Relaxed point defects in SrMg3Hf4O12 (R3)

Each is one defect in a periodic cell, named by the atoms that it adds and removes. Nearby atoms may have rearranged, and its site needn't be the most stable one. Unless it was free, the lattice is the bulk crystal's, which may come from another functional.

One O vacancy (Hf16Mg12O47Sr4), relaxed in r2SCAN:
79
Lattice="10.8001 0 0 -16.2001 9.3531 0 5.4 -3.1177 9.5574" pbc="T T T"
Hf 5.39 0.001 0.149
Hf 10.791 0.002 0.145
Hf -8.111 4.685 0.143
Hf -2.709 4.681 0.146
O 1.956 3.024 1.1
O -3.46 3.051 1.144
O -6.329 4.841 1.143
O -9.146 6.15 1.146
O -3.741 6.142 1.146
O -11.575 7.714 1.115
O -6.168 7.734 1.149
O 1.763 0.158 1.164
O 7.167 0.157 1.165
O -1.032 1.47 1.153
O 4.376 1.466 1.159
O -0.929 4.844 1.154
Mg -5.403 3.124 2.022
Mg 0.001 3.138 2.004
Mg -8.108 7.79 2.027
Mg -2.705 7.794 2.013
Hf -2.701 1.566 2.506
Hf 2.704 1.57 2.495
Hf -5.413 6.24 2.509
Hf -0.001 6.218 2.516
O 1.109 2.185 3.547
O 3.041 -0.091 3.555
O 8.439 -0.104 3.556
O 6.495 2.093 3.563
O -1.424 2.705 3.556
O 3.959 2.699 3.554
O -5.06 4.581 3.552
O -7.021 6.754 3.561
O -1.594 6.762 3.56
O -9.545 7.307 3.588
O -4.143 7.372 3.556
Sr 0.012 0.039 3.954
Sr 5.408 -0.01 3.966
Sr -2.716 4.682 3.97
Sr 2.655 4.668 3.972
Hf 8.113 -1.558 5.109
Hf 2.693 -1.548 5.099
Hf -5.412 3.127 5.099
Hf -0.016 3.144 5.103
O 4.505 -1.39 6.011
O 9.926 -1.393 6.004
O 1.652 -0.052 6.005
O 7.051 -0.068 6.013
O -0.775 1.472 5.995
O 4.623 1.472 6.007
O -3.594 3.286 6.013
O 1.798 3.3 6.014
O -6.45 4.614 6.022
O -1.05 4.623 6.014
O -8.859 6.157 6.033
O -3.473 6.154 6.013
Mg -2.707 1.565 6.73
Mg 2.692 1.577 6.732
Mg -10.8 6.249 6.724
Mg -5.401 6.242 6.737
Hf -0.003 0.008 7.371
Hf 5.391 0.009 7.373
Hf -8.104 4.689 7.384
Hf -2.709 4.685 7.377
O 6.158 -1.67 8.313
O 11.564 -1.667 8.317
O 3.557 0.173 8.318
O 8.96 0.184 8.303
O 1.056 1.512 8.314
O 6.451 1.515 8.317
O -1.937 3.009 8.316
O 3.461 3.001 8.31
O 0.857 4.85 8.323
O -4.541 4.856 8.315
O -7.046 6.2 8.321
O -1.65 6.189 8.321
Mg 8.085 -1.536 9.048
Mg 2.69 -1.55 9.053
Mg -5.415 3.133 9.065
Mg -0.008 3.121 9.058
